Relaxed surfaces of Sc4GeTe3 (Cmmm)

Miller indices refer to the conventional cell with roughly a = 8.3 Å, b = 11.6 Å, c = 4.1 Å. A slab's termination, or an adsorbate's site, needn't be the most stable one. Unless it was free, the lattice is the bulk crystal's, which may come from another functional.

A (201) slab (4 Ge, 16 Sc and 12 Te atoms), relaxed in r2SCAN+rVV10:
32
Lattice="8.1795 0 0 -0.0034 8.1795 0 0 0 23.9063" pbc="T T F"
Te 5.094 1.004 7.329
Te 1.002 5.094 7.329
Te 1.005 1.006 7.505
Ge 5.11 5.113 7.56
Sc 6.98 3.199 7.833
Sc 3.196 6.981 7.833
Sc 6.994 6.997 7.827
Sc 3.18 3.181 7.963
Sc 4.986 1.216 10.335
Sc 1.214 4.987 10.335
Sc 4.973 4.975 10.303
Sc 1.162 1.162 10.568
Ge 3.064 3.066 10.597
Te 7.187 3.099 10.634
Te 3.096 7.188 10.634
Te 7.173 7.176 10.611
Te 5.14 1.049 13.273
Ge 1.083 1.083 13.309
Sc 2.985 2.986 13.338
Te 1.047 5.14 13.273
Te 5.15 5.152 13.295
Sc 7.34 2.932 13.571
Sc 2.929 7.341 13.571
Sc 7.35 7.353 13.603
Sc 0.967 0.968 15.943
Sc 5.347 0.95 16.073
Sc 0.947 5.347 16.073
Sc 5.329 5.331 16.079
Ge 7.213 7.216 16.346
Te 3.142 3.143 16.402
Te 7.233 3.145 16.577
Te 3.142 7.234 16.577

A (010) slab (3 Ge, 12 Sc and 9 Te atoms), relaxed in r2SCAN+rVV10 with the first 8 atoms held:
24
Lattice="4.0593 0 0 0 8.2367 0 0 0 29.5741" pbc="T T F"
Sc 2.03 4.118 13.235
Te 0 2.059 13.447
Te 0 6.178 13.447
Sc 2.03 0 13.658
Ge 2.03 0 16.339
Sc 0 1.822 16.339
Te 2.03 4.118 16.339
Sc 0 6.415 16.339
Te 0 2.047 7.397
Te 0 6.189 7.397
Sc 2.03 0 7.933
Sc 2.03 4.118 8.018
Sc 0 2.323 10.442
Sc 0 5.913 10.442
Ge 2.03 4.118 10.606
Te 2.03 0 10.692
Sc 2.03 0 19.074
Te 0 2.059 19.205
Te 0 6.178 19.205
Sc 2.03 4.118 19.43
Sc 0 2.293 22.024
Sc 0 5.943 22.024
Te 2.03 0 22.205
Ge 2.03 4.118 22.179

A (311) slab (5 Ge, 20 Sc and 15 Te atoms), relaxed in r2SCAN+rVV10 with the first 14 atoms held:
40
Lattice="8.1795 0 0 -2.0111 10.5968 0 0 0 26.0575" pbc="T T F"
Sc 2.994 6.128 11.162
Sc -0.826 6.203 11.314
Te 1.068 4.091 11.913
Te 5.158 4.091 11.913
Sc 2.962 1.98 12.512
Sc 7.321 2.055 12.664
Ge 1.066 0.157 13.029
Te 5.156 0.157 13.029
Sc 0.98 8.856 13.394
Sc 5.339 8.93 13.546
Te -0.946 6.819 14.145
Te 3.143 6.819 14.145
Sc 0.948 4.708 14.743
Sc 5.307 4.782 14.895
Te -1.003 8.947 7.431
Sc 5.192 7.044 8.256
Te 7.207 5.087 8.405
Sc 1.023 7.142 8.393
Ge 3.107 5.314 8.473
Sc 1.262 3.469 9.213
Sc 4.942 3.475 9.221
Te 3.109 1.291 9.459
Te 7.155 1.355 9.626
Sc -0.871 9.931 10.334
Sc 3.002 9.906 10.352
Ge 1.082 8.06 10.847
Te 5.159 8.033 10.856
Ge 7.257 2.864 15.241
Te 3.102 2.849 15.259
Sc 0.95 0.882 15.523
Sc 5.351 1.125 15.967
Te 1.119 9.606 16.463
Te 5.223 9.582 16.572
Sc -0.949 7.499 16.821
Sc 3.224 7.504 16.83
Ge 5.232 5.894 17.493
Sc 6.938 3.9 17.651
Sc 3.569 3.976 17.799
Te 1.137 5.607 17.779
Te 5.235 1.941 18.815

A (110) slab (4 Ge, 16 Sc and 12 Te atoms), relaxed in r2SCAN+rVV10:
32
Lattice="7.1012 0 0 0 8.1185 0 0 0 28.3201" pbc="T T F"
Te 1.179 0.123 7.373
Te 4.714 5.937 7.544
Sc 0.077 6.223 9.148
Sc 0.403 1.95 9.342
Sc 3.325 7.891 9.257
Sc 3.418 4.23 9.432
Te 5.976 4.045 10.71
Te 5.886 0.041 10.773
Ge 2.519 2.001 10.796
Ge 2.276 6.099 10.875
Sc 1.31 0.048 12.321
Sc 1.325 4.001 12.301
Sc 4.658 2.096 12.392
Sc 4.568 6.047 12.357
Te 3.573 0.009 14.129
Te 7.082 6.088 14.108
Te 0.019 2.029 14.212
Te 3.528 4.068 14.191
Sc 2.443 6.155 15.928
Sc 2.533 1.988 15.963
Sc 5.791 4.107 16
Sc 5.776 8.06 16.019
Ge 4.825 2.04 17.445
Te 1.216 4.1 17.547
Ge 4.582 6.061 17.524
Te 1.125 8.104 17.611
Sc 3.683 0.171 18.888
Sc 6.698 6.009 18.978
Sc 3.776 3.831 19.063
Sc 7.024 2.164 19.172
Te 2.387 1.878 20.776
Te 5.923 4.182 20.947

A (311) slab (10 Ge, 40 Sc and 30 Te atoms), relaxed in r2SCAN+rVV10:
80
Lattice="8.1795 0 0 -4.0222 21.1937 0 0 0 26.0575" pbc="T T F"
Te 5.117 6.367 7.377
Te 1.012 6.275 7.523
Sc 7.036 4.481 8.208
Te 1.029 2.418 8.349
Sc 3.164 4.531 8.332
Te -1.029 13.291 8.3
Sc 4.673 14.94 8.388
Sc 1.426 14.994 8.505
Ge 5.124 2.509 8.571
Ge 3.071 12.962 8.574
Sc 3.23 0.756 9.255
Sc 7.005 0.764 9.262
Sc 5.077 11.348 9.319
Sc 1.057 11.369 9.318
Te 1.103 19.727 9.347
Te 3.072 9.257 9.469
Te -2.991 19.754 9.527
Te -1.018 9.259 9.606
Sc 4.98 7.152 10.143
Sc 2.991 17.613 10.164
Sc 1.156 7.188 10.298
Sc -0.846 17.899 10.531
Te -1.009 5.318 10.91
Ge 3.09 5.319 10.876
Te -2.966 15.941 10.948
Ge 1.032 15.96 10.918
Sc 1.198 3.409 11.208
Sc 4.996 3.387 11.153
Sc 2.968 14.021 11.21
Sc -0.803 14.051 11.203
Te 3.091 1.356 11.993
Te 7.186 1.354 11.981
Te 1.063 11.982 12.04
Te 5.165 11.997 12.025
Sc 0.978 20.388 12.337
Sc 2.958 9.817 12.384
Sc -2.868 20.461 12.536
Sc -0.847 9.883 12.58
Ge 1.07 8.026 13.029
Te 5.159 8.026 13.029
Ge -0.941 18.623 13.029
Te 3.148 18.623 13.029
Sc 2.986 6.169 13.478
Sc 0.985 16.785 13.522
Sc -0.819 6.235 13.674
Sc -2.861 16.858 13.72
Te 1.076 4.07 14.018
Te 5.154 4.055 14.032
Te -0.951 14.696 14.065
Te 3.133 14.698 14.076
Sc 7.351 2.031 14.848
Sc 0.942 12.643 14.85
Sc 2.943 2.002 14.855
Sc 5.323 12.665 14.905
Ge 1.107 0.092 15.14
Te 5.106 0.111 15.109
Te 3.149 10.734 15.148
Ge -0.95 10.733 15.181
Sc -1.037 19.347 15.526
Sc 0.984 8.865 15.759
Sc 5.339 8.9 15.915
Sc 3.305 19.632 15.894
Te 3.158 6.793 16.451
Te 1.108 17.491 16.531
Te -0.932 6.795 16.589
Sc 1.083 4.683 16.74
Sc 5.242 4.704 16.739
Te -2.986 17.519 16.711
Sc -1.091 15.296 16.803
Sc 3.314 15.288 16.796
Ge 7.248 3.09 17.483
Ge 5.195 13.543 17.487
Sc 0.713 1.058 17.553
Sc 5.646 1.112 17.669
Sc -1.024 11.521 17.726
Te 1.11 13.634 17.708
Te 3.168 2.761 17.758
Sc 3.283 11.571 17.849
Te 1.127 9.777 18.534
Te 5.202 9.685 18.681

A (311) slab (5 Ge, 20 Sc and 15 Te atoms), relaxed in r2SCAN+rVV10 with the first 15 atoms held:
40
Lattice="8.1795 0 0 -2.0111 10.5968 0 0 0 25.4589" pbc="T T F"
Sc 1.188 3.475 10.716
Te 3.083 1.364 11.314
Te 7.172 1.364 11.314
Sc 2.966 9.849 11.913
Sc -0.855 9.924 12.065
Ge 1.07 8.026 12.43
Te 5.159 8.026 12.43
Sc 2.994 6.128 12.795
Sc -0.826 6.203 12.947
Te 1.068 4.091 13.546
Te 5.158 4.091 13.546
Sc 2.962 1.98 14.145
Sc 7.321 2.055 14.297
Ge 1.066 0.157 14.662
Te 5.156 0.157 14.662
Te 0.995 2.668 7.719
Sc 6.682 4.288 7.708
Sc 3.438 4.357 7.846
Ge 5.075 2.323 7.947
Sc 3.079 0.697 8.633
Sc 7.099 0.71 8.621
Te 3.106 9.186 8.836
Te -1.004 9.165 8.922
Sc 4.971 7.047 9.571
Sc 1.185 7.326 9.922
Te -0.952 5.345 10.223
Ge 3.038 5.33 10.242
Sc 4.997 3.434 10.618
Sc 1.001 8.855 15.161
Sc 5.316 8.914 15.343
Te 3.142 6.79 15.792
Te -0.946 6.822 15.937
Sc 5.318 4.693 16.249
Sc 0.95 4.683 16.27
Ge 7.217 2.933 16.902
Te 3.133 2.991 17.088
Sc 0.996 0.923 17.195
Sc 5.303 0.978 17.348
Te 1.131 9.761 17.965
Te 5.211 9.663 18.117
